Relaxed structures from a DFT study of these cases:
- (cyclopentadienyl)tris(dimethylamido)hafnium adsorbed on a full inhibitor layer of bis(dimethylamino)dimethylsilane (bound by SiMe2(NMe2)2 → SiC4H12N* + C2H6N*; 1.3 per nm²), less one molecule per cell, on bare W(110)
- the reaction [C4H12NSi]* + HfCp(NMe2)3 → NMe2* + [C4H12NSi]Hf(C5H5)(NMe2)2* (HfCp(NMe2)3 = (cyclopentadienyl)tris(dimethylamido)hafnium) at a full inhibitor layer of bis(dimethylamino)dimethylsilane (bound by SiMe2(NMe2)2 → SiC4H12N* + C2H6N*; 1.3 per nm²) on bare W(110)
- the reaction HfCp(NMe2)3 → C11H22HfN3* + H* (by C-H scission; HfCp(NMe2)3 = (cyclopentadienyl)tris(dimethylamido)hafnium) at a full inhibitor layer of bis(dimethylamino)dimethylsilane (bound by SiMe2(NMe2)2 → SiC4H12N* + C2H6N*; 1.3 per nm²), less one molecule per cell, on bare W(110)
- the reaction HfCp(NMe2)3 → C11H22HfN3* + H* (by C-H scission; HfCp(NMe2)3 = (cyclopentadienyl)tris(dimethylamido)hafnium) at a full inhibitor layer of bis(dimethylamino)dimethylsilane (bound by SiMe2(NMe2)2 → SiC4H12N* + C2H6N*; 1.3 per nm²) on bare W(110)
- the reaction HfCp(NMe2)3 → Hf(C5H5)(NMe2)2* + NMe2* (HfCp(NMe2)3 = (cyclopentadienyl)tris(dimethylamido)hafnium) at a full inhibitor layer of bis(dimethylamino)dimethylsilane (bound by SiMe2(NMe2)2 → SiC4H12N* + C2H6N*; 1.3 per nm²) on bare W(110)
- (cyclopentadienyl)tris(dimethylamido)hafnium adsorbed on a full inhibitor layer of bis(dimethylamino)dimethylsilane (bound by SiMe2(NMe2)2 → SiC4H12N* + C2H6N*; 1.3 per nm²) on bare W(110)

They can include metastable forms and reference structures, such as a clean host or a free molecule. Learned potentials proposed many of the starting structures, and made any amorphous part.

A slab (C23H59HfN7Si2W84), relaxed in r2SCAN+rVV10 with the first 42 atoms held:
176
Lattice="12.9382 0 0 -5.9863 11.47 0 0 0 30" pbc="T T F"
W 3.862 0.273 6
W 11.586 0.819 6
W 6.373 1.365 6
W 1.159 1.912 6
W 8.883 2.458 6
W 3.669 3.004 6
W -1.545 3.55 6
W 6.179 4.096 6
W 0.965 4.643 6
W 8.69 5.189 6
W 3.476 5.735 6
W -1.738 6.281 6
W 5.986 6.827 6
W 0.772 7.374 6
W 8.497 7.92 6
W 3.283 8.466 6
W -1.931 9.012 6
W 5.793 9.558 6
W 0.579 10.104 6
W -4.635 10.651 6
W 3.09 11.197 6
W 0 0 8.235
W 7.724 0.546 8.235
W 2.51 1.092 8.235
W 10.235 1.639 8.235
W 5.021 2.185 8.235
W -0.193 2.731 8.235
W 7.531 3.277 8.235
W 2.317 3.823 8.235
W 10.042 4.37 8.235
W 4.828 4.916 8.235
W -0.386 5.462 8.235
W 7.338 6.008 8.235
W 2.124 6.554 8.235
W -3.09 7.101 8.235
W 4.635 7.647 8.235
W -0.579 8.193 8.235
W 7.145 8.739 8.235
W 1.931 9.285 8.235
W -3.283 9.832 8.235
W 4.441 10.378 8.235
W -0.772 10.924 8.235
W 3.869 0.271 10.449
W -1.543 3.55 10.448
W 11.574 0.797 10.472
W 6.379 1.379 10.495
W 1.151 1.931 10.463
W 8.874 2.443 10.478
W 3.668 2.993 10.479
W 6.183 4.1 10.49
W 0.972 4.644 10.475
W 8.688 5.198 10.485
W 3.47 5.718 10.479
W -1.728 6.298 10.475
W 5.989 6.835 10.464
W 0.787 7.383 10.46
W 8.484 7.908 10.479
W 3.299 8.479 10.469
W -1.933 9.003 10.472
W 5.79 9.556 10.471
W 0.573 10.108 10.473
W -4.64 10.65 10.465
W 3.075 11.19 10.487
W 2.501 1.097 12.637
W 10.238 1.633 12.589
W -0.199 2.698 12.598
W 10.098 4.38 12.577
W 4.792 4.92 12.588
W -0.359 5.456 12.584
W 2.109 6.585 12.61
W 4.646 7.633 12.599
W 7.163 8.71 12.628
W -3.31 9.862 12.595
W -0.796 10.932 12.583
W 6.955 11.462 12.613
W 7.725 0.577 12.74
W 5.006 2.203 12.695
W 7.496 3.305 12.699
W 7.422 6.013 12.717
W -3.046 7.094 12.731
W -0.606 8.223 12.722
W 1.901 9.281 12.651
W 2.292 3.837 12.802
W 4.464 10.375 12.78
N 7.641 4.643 14.459
N -1.832 7.702 14.486
H 9.802 4.418 14.677
H 7.667 1.417 14.775
H -1.059 5.762 14.839
H -2.94 9.51 14.844
Si 3.016 2.033 14.913
Si 2.533 10.351 14.876
H 5.612 2.376 14.998
H 5.602 4.645 14.968
N 4.377 10.382 15.045
H 0.287 2.723 15.125
N 2.188 3.682 15.092
C 8.872 4.626 15.247
H 10.637 0.999 15.311
H 4.423 8.269 15.252
C -1.241 6.699 15.385
C -2.262 8.807 15.356
C 7.891 0.577 15.48
H 0.279 4.46 15.503
C 6.569 4.795 15.451
H 3.841 4.93 15.516
H 5.986 9.085 15.454
H 12.071 0.007 15.585
C 0.828 3.53 15.637
C 10.986 0.052 15.731
C 4.754 2.142 15.654
H 2.266 5.678 15.745
C 4.917 9.156 15.665
H -1.406 9.394 15.718
H 9.043 5.584 15.754
H -0.297 7.056 15.814
C 2.833 4.747 15.872
H 6.582 5.799 15.891
H 6.963 0.399 16.024
H 8.83 3.824 15.998
H 1.161 0.742 16.077
H 4.95 1.152 16.071
H 2.755 0.004 16.24
H 8.625 1.013 16.163
H -1.925 6.449 16.21
H 2.218 8.203 16.172
H -2.811 8.42 16.225
C 2.215 0.952 16.254
H 6.667 4.053 16.255
C 1.937 9.248 16.302
H 0.846 9.301 16.321
H 4.783 2.872 16.467
H 7.939 7.379 16.598
H 0.865 3.283 16.707
H 10.772 0.02 16.809
H 4.766 9.17 16.752
H 2.856 4.489 16.94
H -4.5 9.961 17.035
H 2.338 1.396 17.25
H 2.315 9.607 17.268
C 7.54 7.962 17.416
C 7.802 9.333 17.639
H -1.686 10.522 17.875
H 8.257 5.363 17.968
H -0.607 8.33 17.982
H 9.758 4.534 18.391
C 6.638 7.521 18.416
H 6.249 6.52 18.527
C 8.86 5.02 18.806
C 7.076 9.738 18.781
C -2.082 10.33 18.885
C -1.046 8.187 18.981
H -3.015 10.892 18.985
H -1.207 7.118 19.129
N -2.289 8.918 19.124
H 7.076 10.726 19.219
H 8.294 4.239 19.338
C 6.354 8.616 19.262
Hf -4.101 8.121 19.606
H -1.36 10.756 19.598
N 9.21 6.113 19.683
H -0.295 8.528 19.71
H 5.713 8.601 20.131
H -2.023 5.128 20.463
C 9.989 5.612 20.806
H 9.426 4.86 21.381
H -2.676 6.422 21.485
N -4.211 8.62 21.584
H -2.578 9.925 21.696
H 7.084 7.336 21.869
C -3.386 9.548 22.323
C 7.666 8.087 22.412
H -3.965 10.411 22.692
H 6.969 8.868 22.758
H -2.934 9.068 23.205
H 8.071 7.595 23.309

A slab (C23H59HfN7Si2W84), relaxed in r2SCAN+rVV10 with the first 42 atoms held:
176
Lattice="12.9382 0 0 -5.9863 11.47 0 0 0 30" pbc="T T F"
W 3.862 0.273 6
W 11.586 0.819 6
W 6.373 1.365 6
W 1.159 1.912 6
W 8.883 2.458 6
W 3.669 3.004 6
W -1.545 3.55 6
W 6.179 4.096 6
W 0.965 4.643 6
W 8.69 5.189 6
W 3.476 5.735 6
W -1.738 6.281 6
W 5.986 6.827 6
W 0.772 7.374 6
W 8.497 7.92 6
W 3.283 8.466 6
W -1.931 9.012 6
W 5.793 9.558 6
W 0.579 10.104 6
W -4.635 10.651 6
W 3.09 11.197 6
W 0 0 8.235
W 7.724 0.546 8.235
W 2.51 1.092 8.235
W 10.235 1.639 8.235
W 5.021 2.185 8.235
W -0.193 2.731 8.235
W 7.531 3.277 8.235
W 2.317 3.823 8.235
W 10.042 4.37 8.235
W 4.828 4.916 8.235
W -0.386 5.462 8.235
W 7.338 6.008 8.235
W 2.124 6.554 8.235
W -3.09 7.101 8.235
W 4.635 7.647 8.235
W -0.579 8.193 8.235
W 7.145 8.739 8.235
W 1.931 9.285 8.235
W -3.283 9.832 8.235
W 4.441 10.378 8.235
W -0.772 10.924 8.235
W 3.869 0.271 10.448
W -1.543 3.55 10.448
W 11.574 0.796 10.472
W 6.379 1.38 10.496
W 1.151 1.931 10.463
W 8.874 2.443 10.478
W 3.667 2.994 10.48
W 6.183 4.1 10.491
W 0.971 4.644 10.476
W 8.688 5.198 10.485
W 3.47 5.718 10.479
W -1.729 6.297 10.475
W 5.989 6.835 10.464
W 0.787 7.383 10.461
W 8.484 7.908 10.479
W 3.299 8.479 10.468
W -1.933 9.004 10.473
W 5.79 9.556 10.471
W 0.572 10.108 10.472
W -4.64 10.649 10.465
W 3.074 11.19 10.487
W 2.502 1.095 12.635
W 10.237 1.632 12.591
W -0.199 2.696 12.598
W 10.098 4.378 12.577
W 4.792 4.92 12.588
W -0.359 5.455 12.585
W 2.108 6.583 12.61
W 4.645 7.634 12.598
W 7.164 8.709 12.627
W -3.31 9.862 12.597
W -0.796 10.932 12.582
W 6.952 11.458 12.613
W 7.724 0.578 12.738
W 5.005 2.203 12.697
W 7.496 3.307 12.702
W 7.423 6.013 12.715
W -3.044 7.093 12.729
W -0.605 8.223 12.722
W 1.899 9.282 12.651
W 2.292 3.836 12.804
W 4.463 10.376 12.779
N 7.638 4.649 14.46
N -1.83 7.701 14.484
H 9.799 4.433 14.685
H 7.664 1.411 14.783
H -1.055 5.761 14.83
H -2.98 9.48 14.849
Si 3.029 2.023 14.914
Si 2.52 10.341 14.88
H 5.621 2.391 15.003
H 5.598 4.672 14.968
N 4.366 10.365 15.041
H 0.291 2.697 15.121
N 2.187 3.666 15.093
H 4.401 8.249 15.226
H 10.639 0.977 15.324
C 8.867 4.635 15.254
C -2.254 8.815 15.348
C 6.566 4.825 15.448
C -1.236 6.697 15.379
H 5.968 9.056 15.443
C 7.89 0.571 15.487
H 0.274 4.431 15.518
H 3.832 4.924 15.521
C 0.829 3.502 15.64
C 4.898 9.13 15.65
H 6.08 11.444 15.598
C 10.98 0.025 15.738
C 4.764 2.152 15.658
H -1.403 9.436 15.659
H 9.031 5.595 15.761
H 2.251 5.66 15.753
H -0.291 7.052 15.805
C 2.825 4.733 15.877
H 6.586 5.838 15.867
H 6.963 0.394 16.033
H 8.825 3.834 16.006
H 1.182 0.715 16.063
H 4.969 1.167 16.082
C 2.234 0.925 16.247
H 8.627 1.003 16.169
H -1.918 6.444 16.204
H 2.205 8.2 16.196
H -2.755 8.436 16.25
H -3.21 11.447 16.228
H 6.658 4.098 16.267
C 1.929 9.248 16.318
H 0.838 9.305 16.345
H 4.784 2.888 16.467
H 8.033 7.511 16.545
H 0.87 3.245 16.707
H 4.743 9.132 16.736
H 4.775 11.455 16.815
H 2.851 4.472 16.944
H 2.352 1.361 17.249
H -4.648 10.092 17.188
H 2.315 9.613 17.277
C 7.546 8.001 17.378
C 7.679 9.372 17.71
H -0.637 8.183 17.894
H 8.382 5.324 18.025
H -1.646 10.429 17.954
H 6.335 6.381 18.317
C 6.641 7.417 18.293
H 9.846 4.538 18.623
C 6.86 9.63 18.833
C 8.899 5.011 18.93
H -1.329 6.9 18.907
C -1.107 7.968 18.865
C -2.034 10.162 18.95
N -2.31 8.744 19.062
H -2.937 10.755 19.122
C 6.221 8.418 19.195
H 6.757 10.58 19.338
H 8.294 4.227 19.416
Hf -4.182 8.123 19.581
H -0.352 8.194 19.636
H -1.281 10.485 19.687
N 9.136 6.131 19.811
H 5.535 8.274 20.016
H -2.149 5.222 20.772
C 9.823 5.691 21.013
N -4.307 8.97 21.451
H 9.23 4.949 21.568
H -2.207 8.901 21.65
H -2.921 6.528 21.686
H 6.563 9.302 21.678
C -3.091 9.19 22.219
C 7.496 9.425 22.225
H -2.984 10.25 22.497
H -5.344 10.488 22.493
H -3.098 8.614 23.158
H 7.404 8.868 23.17

A slab (C23H59HfN7Si2W84), relaxed in r2SCAN+rVV10 with the first 42 atoms held:
176
Lattice="12.9382 0 0 -5.9863 11.47 0 0 0 30" pbc="T T F"
W 3.862 0.273 6
W 11.586 0.819 6
W 6.373 1.365 6
W 1.159 1.912 6
W 8.883 2.458 6
W 3.669 3.004 6
W -1.545 3.55 6
W 6.179 4.096 6
W 0.965 4.643 6
W 8.69 5.189 6
W 3.476 5.735 6
W -1.738 6.281 6
W 5.986 6.827 6
W 0.772 7.374 6
W 8.497 7.92 6
W 3.283 8.466 6
W -1.931 9.012 6
W 5.793 9.558 6
W 0.579 10.104 6
W -4.635 10.651 6
W 3.09 11.197 6
W 0 0 8.235
W 7.724 0.546 8.235
W 2.51 1.092 8.235
W 10.235 1.639 8.235
W 5.021 2.185 8.235
W -0.193 2.731 8.235
W 7.531 3.277 8.235
W 2.317 3.823 8.235
W 10.042 4.37 8.235
W 4.828 4.916 8.235
W -0.386 5.462 8.235
W 7.338 6.008 8.235
W 2.124 6.554 8.235
W -3.09 7.101 8.235
W 4.635 7.647 8.235
W -0.579 8.193 8.235
W 7.145 8.739 8.235
W 1.931 9.285 8.235
W -3.283 9.832 8.235
W 4.441 10.378 8.235
W -0.772 10.924 8.235
W 3.874 0.259 10.448
W 11.581 0.812 10.456
W 6.373 1.358 10.464
W 1.161 1.936 10.456
W 8.887 2.467 10.47
W 3.672 2.996 10.496
W -1.546 3.559 10.46
W 6.174 4.1 10.474
W 0.969 4.645 10.468
W 8.707 5.207 10.484
W 3.463 5.713 10.482
W -1.743 6.284 10.499
W 5.981 6.82 10.474
W 0.778 7.394 10.48
W 8.487 7.92 10.472
W 3.294 8.489 10.487
W -1.95 8.988 10.471
W 5.79 9.562 10.457
W 0.587 10.094 10.494
W -4.634 10.656 10.456
W 3.08 11.179 10.505
W 0.049 0 12.564
W 10.261 1.663 12.569
W -0.165 2.732 12.578
W 7.524 3.277 12.551
W -0.366 5.462 12.597
W 2.142 6.533 12.58
W 4.603 7.694 12.58
W 7.15 8.772 12.609
W -3.266 9.814 12.602
W -0.79 10.943 12.572
W 7.712 0.56 12.709
W 2.514 1.065 12.656
W 5.017 2.179 12.66
W 10.05 4.364 12.712
W 4.847 4.889 12.706
W 7.265 6.043 12.682
W -0.543 8.16 12.698
W 2.352 3.812 12.814
W -3.091 7.04 12.819
W 4.461 10.412 12.78
W 1.93 9.343 12.855
H 8.079 7.405 13.745
N 6.034 5.514 14.451
N 0.478 8.669 14.525
H 7.478 1.42 14.687
C -2.725 5.861 14.723
H 10.292 1.681 14.842
H 7.024 3.666 14.817
H 4.913 7.303 14.802
H -0.386 10.597 14.804
H 9.132 3.88 14.913
H 1.014 6.657 14.889
Si 2.93 1.864 14.993
Si 2.84 10.601 14.989
N 4.647 11.04 14.964
H 0.298 2.902 15.11
N 2.297 3.602 15.081
H 11.97 1.178 15.167
H 5.49 2.174 15.162
C 9.933 4.537 15.243
C 5.615 6.624 15.316
C 10.922 0.94 15.369
H 0.504 4.631 15.388
C 6.661 4.558 15.352
C 1.094 7.635 15.384
H -3.429 8.42 15.415
C -0.241 9.65 15.353
H 6.591 10.398 15.38
C 7.916 0.743 15.464
H 4.123 4.509 15.519
H -1.285 7.329 15.536
C 0.93 3.654 15.597
C -1.698 6.341 15.606
H 2.146 7.844 15.566
H 5.366 9.146 15.564
H -1.229 9.284 15.647
H 6.478 7.203 15.665
C 5.575 10.195 15.733
C 4.648 1.864 15.79
H 2.725 5.554 15.756
C 3.1 4.535 15.875
H 7.507 5.025 15.86
H 8.56 1.403 16.05
H -4.816 9.336 15.991
H 7.065 0.469 16.086
H 4.834 0.822 16.065
H 5.973 4.199 16.125
H 0.918 0.852 16.194
H 5.072 6.25 16.195
C -2.114 4.22 16.311
C -3.933 8.771 16.316
H 0.309 9.922 16.257
C 1.984 0.976 16.38
H 10.721 1.073 16.444
H 0.588 7.55 16.354
C -1.311 5.359 16.539
H -3.57 11.449 16.475
H 4.685 2.461 16.708
H 0.907 3.465 16.679
C 2.868 9.802 16.736
H 10.892 3.276 16.832
H 3.486 8.906 16.807
H -3.272 9.488 16.83
H 5.519 10.417 16.807
H 3.068 4.266 16.942
H 1.892 9.556 17.147
N 8.663 7.681 17.19
H 2.12 1.492 17.339
H -0.538 5.459 17.287
H 3.309 10.561 17.394
Hf 9.436 5.831 17.501
H 7.666 2.473 18.086
H 6.915 8.494 18.076
H 5.989 4.156 18.327
N 8.067 4.54 18.315
H 6.429 5.866 18.336
H -1.669 7.991 18.3
C 7.932 8.172 18.348
H 9.367 2.881 18.383
C 8.339 3.153 18.632
C 6.719 4.884 18.715
H -4.494 9.032 18.805
H 7.841 7.404 19.123
N -2.448 6.256 19.196
H -0.479 7.057 19.227
C -1.535 7.378 19.197
H 8.202 2.949 19.706
H 6.607 4.895 19.811
H -1.695 8.029 20.07
H 9.911 4.638 20.392
C -2.308 5.458 20.39
H -1.297 5.027 20.486
H -2.481 6.059 21.296

A slab (C23H59HfN7Si2W84), relaxed in r2SCAN+rVV10 with the first 42 atoms held:
176
Lattice="12.9382 0 0 -5.9863 11.47 0 0 0 30" pbc="T T F"
W 3.862 0.273 6
W 11.586 0.819 6
W 6.373 1.365 6
W 1.159 1.912 6
W 8.883 2.458 6
W 3.669 3.004 6
W -1.545 3.55 6
W 6.179 4.096 6
W 0.965 4.643 6
W 8.69 5.189 6
W 3.476 5.735 6
W -1.738 6.281 6
W 5.986 6.827 6
W 0.772 7.374 6
W 8.497 7.92 6
W 3.283 8.466 6
W -1.931 9.012 6
W 5.793 9.558 6
W 0.579 10.104 6
W -4.635 10.651 6
W 3.09 11.197 6
W 0 0 8.235
W 7.724 0.546 8.235
W 2.51 1.092 8.235
W 10.235 1.639 8.235
W 5.021 2.185 8.235
W -0.193 2.731 8.235
W 7.531 3.277 8.235
W 2.317 3.823 8.235
W 10.042 4.37 8.235
W 4.828 4.916 8.235
W -0.386 5.462 8.235
W 7.338 6.008 8.235
W 2.124 6.554 8.235
W -3.09 7.101 8.235
W 4.635 7.647 8.235
W -0.579 8.193 8.235
W 7.145 8.739 8.235
W 1.931 9.285 8.235
W -3.283 9.832 8.235
W 4.441 10.378 8.235
W -0.772 10.924 8.235
W 3.875 0.26 10.448
W 11.581 0.813 10.456
W 6.373 1.359 10.466
W 1.16 1.936 10.454
W 8.886 2.466 10.471
W 3.674 2.997 10.496
W -1.547 3.557 10.461
W 6.174 4.099 10.476
W 0.969 4.645 10.468
W 8.707 5.208 10.484
W 3.465 5.715 10.481
W -1.743 6.284 10.498
W 5.982 6.82 10.474
W 0.777 7.393 10.479
W 8.487 7.92 10.473
W 3.294 8.489 10.485
W -1.951 8.988 10.47
W 5.79 9.561 10.458
W 0.586 10.094 10.492
W -4.635 10.656 10.454
W 3.08 11.18 10.505
W 0.049 0 12.564
W 2.517 1.061 12.64
W 10.257 1.665 12.572
W -0.165 2.733 12.579
W 7.527 3.275 12.554
W -0.37 5.461 12.595
W 2.143 6.529 12.577
W 4.609 7.694 12.579
W 7.155 8.775 12.61
W -3.264 9.814 12.604
W -0.79 10.939 12.569
W 7.709 0.558 12.707
W 5.023 2.181 12.676
W 10.043 4.367 12.712
W 4.851 4.887 12.709
W 7.262 6.04 12.687
W -0.542 8.159 12.697
W 2.353 3.818 12.804
W -3.093 7.048 12.816
W 1.928 9.337 12.846
W 4.457 10.416 12.775
H 8.082 7.399 13.746
N 5.999 5.55 14.461
N 0.484 8.65 14.529
H 7.525 1.401 14.722
C -2.719 5.873 14.714
H 4.79 7.311 14.749
H 10.192 1.7 14.822
H -0.405 10.559 14.836
H 7.007 3.746 14.927
H 9.083 3.931 14.942
H 0.996 6.627 14.878
Si 2.999 1.882 14.951
Si 2.841 10.557 14.986
N 4.626 11.07 14.952
H 5.569 2.239 15.059
H 0.348 2.794 15.094
N 2.307 3.589 15.072
H 11.891 1.253 15.156
C 9.91 4.561 15.258
C 5.548 6.689 15.266
C 10.851 0.982 15.351
H 0.469 4.535 15.366
C 6.629 4.65 15.421
C 1.111 7.604 15.367
C -0.238 9.612 15.376
H 6.597 10.537 15.395
C 7.894 0.669 15.483
H 4.093 4.569 15.518
H -1.22 7.3 15.485
H 2.173 7.794 15.511
H 5.441 9.215 15.531
C 0.938 3.58 15.582
C -1.663 6.327 15.572
H 6.392 7.316 15.559
H 7.884 9.002 15.579
C 4.734 1.929 15.702
H -1.219 9.229 15.675
C 5.588 10.271 15.723
H 2.65 5.543 15.788
C 3.073 4.541 15.881
H 7.461 5.164 15.914
H -3.359 8.693 15.865
H 4.941 0.899 16.002
H 7.011 0.386 16.051
H 8.529 1.267 16.136
H 1.075 0.748 16.183
H 5.936 4.331 16.209
H 5.042 6.344 16.181
C 2.135 0.935 16.349
C -2.12 4.222 16.304
H 0.315 9.875 16.281
H 10.641 1.116 16.424
H 0.64 7.53 16.355
C -4.319 8.815 16.375
H -3.351 11.437 16.417
C -1.288 5.335 16.51
H 4.776 2.554 16.6
H 0.915 3.393 16.666
C 2.903 9.731 16.718
H 3.541 8.847 16.767
H 5.504 10.471 16.799
H 8.305 3.132 16.945
H 10.826 3.303 16.871
H 3.059 4.248 16.941
H -4.273 9.723 16.992
H 1.935 9.455 17.128
N 8.299 7.664 17.18
H 2.264 1.448 17.311
H -0.509 5.427 17.253
Hf 9.504 6.047 17.411
H 3.332 10.485 17.389
H 6.273 8.211 17.529
C 8.085 3.277 18.001
H 7.006 3.102 18.135
C 7.184 7.919 18.071
N 8.474 4.598 18.436
H 8.606 2.488 18.569
H 6.943 7.028 18.655
H 7.416 8.737 18.771
H -2.86 8.832 18.776
N -2.39 6.801 18.988
H -1.174 8.519 19.23
C -2.215 8.184 19.37
H -1.705 4.88 19.505
H -0.481 6.156 19.663
C 8.106 4.787 19.829
C -1.553 5.927 19.782
H 7.016 4.72 19.966
H 8.437 5.761 20.192
H -2.457 8.339 20.433
H 8.558 4.014 20.47
H -1.784 6.02 20.854

A slab (C12H36N4Si2W84), relaxed in r2SCAN+rVV10 with the first 42 atoms held:
138
Lattice="12.9382 0 0 -5.9863 11.47 0 0 0 25" pbc="T T F"
W 3.862 0.273 6
W 11.586 0.819 6
W 6.373 1.365 6
W 1.159 1.912 6
W 8.883 2.458 6
W 3.669 3.004 6
W -1.545 3.55 6
W 6.179 4.096 6
W 0.965 4.643 6
W 8.69 5.189 6
W 3.476 5.735 6
W -1.738 6.281 6
W 5.986 6.827 6
W 0.772 7.374 6
W 8.497 7.92 6
W 3.283 8.466 6
W -1.931 9.012 6
W 5.793 9.558 6
W 0.579 10.104 6
W -4.635 10.651 6
W 3.09 11.197 6
W 0 0 8.235
W 7.724 0.546 8.235
W 2.51 1.092 8.235
W 10.235 1.639 8.235
W 5.021 2.185 8.235
W -0.193 2.731 8.235
W 7.531 3.277 8.235
W 2.317 3.823 8.235
W 10.042 4.37 8.235
W 4.828 4.916 8.235
W -0.386 5.462 8.235
W 7.338 6.008 8.235
W 2.124 6.554 8.235
W -3.09 7.101 8.235
W 4.635 7.647 8.235
W -0.579 8.193 8.235
W 7.145 8.739 8.235
W 1.931 9.285 8.235
W -3.283 9.832 8.235
W 4.441 10.378 8.235
W -0.772 10.924 8.235
W 3.869 0.266 10.45
W 11.572 0.809 10.464
W 6.371 1.361 10.474
W 1.161 1.935 10.457
W 8.881 2.452 10.471
W 3.676 3.002 10.502
W -1.543 3.556 10.455
W 6.177 4.103 10.493
W 0.978 4.64 10.462
W 8.7 5.197 10.466
W 3.468 5.712 10.491
W -1.732 6.287 10.465
W 5.98 6.821 10.478
W 0.784 7.387 10.48
W 8.49 7.91 10.469
W 3.292 8.485 10.495
W -1.944 9.004 10.453
W 5.785 9.557 10.456
W 0.581 10.092 10.494
W -4.638 10.657 10.46
W 3.073 11.173 10.513
W 0.025 0.005 12.573
W 2.499 1.08 12.648
W 10.246 1.671 12.591
W -0.179 2.733 12.58
W 7.547 3.26 12.58
W 10.044 4.407 12.611
W -0.377 5.456 12.598
W 2.148 6.525 12.59
W -3.104 7.097 12.644
W 4.61 7.69 12.596
W 7.127 8.747 12.603
W -3.301 9.813 12.604
W -0.806 10.942 12.569
W 7.703 0.546 12.714
W 5.024 2.183 12.676
W 4.893 4.891 12.736
W 7.33 6.06 12.714
W -0.581 8.155 12.678
W 2.344 3.822 12.825
W 4.444 10.409 12.79
W 1.905 9.298 12.862
N 6.226 5.462 14.49
N 0.283 8.651 14.542
H 7.508 1.343 14.755
H 7.265 3.603 14.793
H -0.522 10.618 14.783
H 10.261 1.6 14.893
H 5.035 7.165 14.926
Si 2.928 1.93 14.977
H 1.127 6.761 14.955
Si 2.807 10.506 14.998
N 4.617 10.957 14.988
H 5.494 2.251 15.095
N 2.276 3.666 15.112
H 11.943 1.093 15.187
H 0.276 2.973 15.214
C 6.933 4.5 15.347
C -0.464 9.648 15.315
C 10.899 0.855 15.406
C 5.81 6.544 15.396
C 0.488 7.504 15.44
H 6.55 10.224 15.401
C 7.89 0.628 15.524
H 4.138 4.553 15.488
H 0.477 4.696 15.536
H -1.484 9.301 15.516
H 5.256 9.043 15.605
C 4.659 1.939 15.74
C 0.924 3.712 15.695
H 2.763 5.627 15.734
H -0.47 7.015 15.665
H 6.655 7.186 15.673
H 7.829 4.958 15.782
C 5.523 10.081 15.755
C 3.12 4.602 15.866
H 4.859 0.907 16.032
H 7.006 0.336 16.089
H 0.935 0.872 16.152
H 8.515 1.25 16.169
H 6.289 4.132 16.155
C 2.01 0.939 16.313
H 5.37 6.132 16.316
H 0.023 9.874 16.272
H -3.582 11.389 16.284
H 0.954 7.806 16.382
H 10.718 0.987 16.483
H 4.711 2.557 16.642
H 3.172 8.527 16.557
C 2.774 9.539 16.636
H 0.958 3.496 16.771
H 5.478 10.318 16.825
H 3.11 4.358 16.938
H 1.769 9.478 17.049
H 2.195 1.35 17.313
H 3.376 10.09 17.365
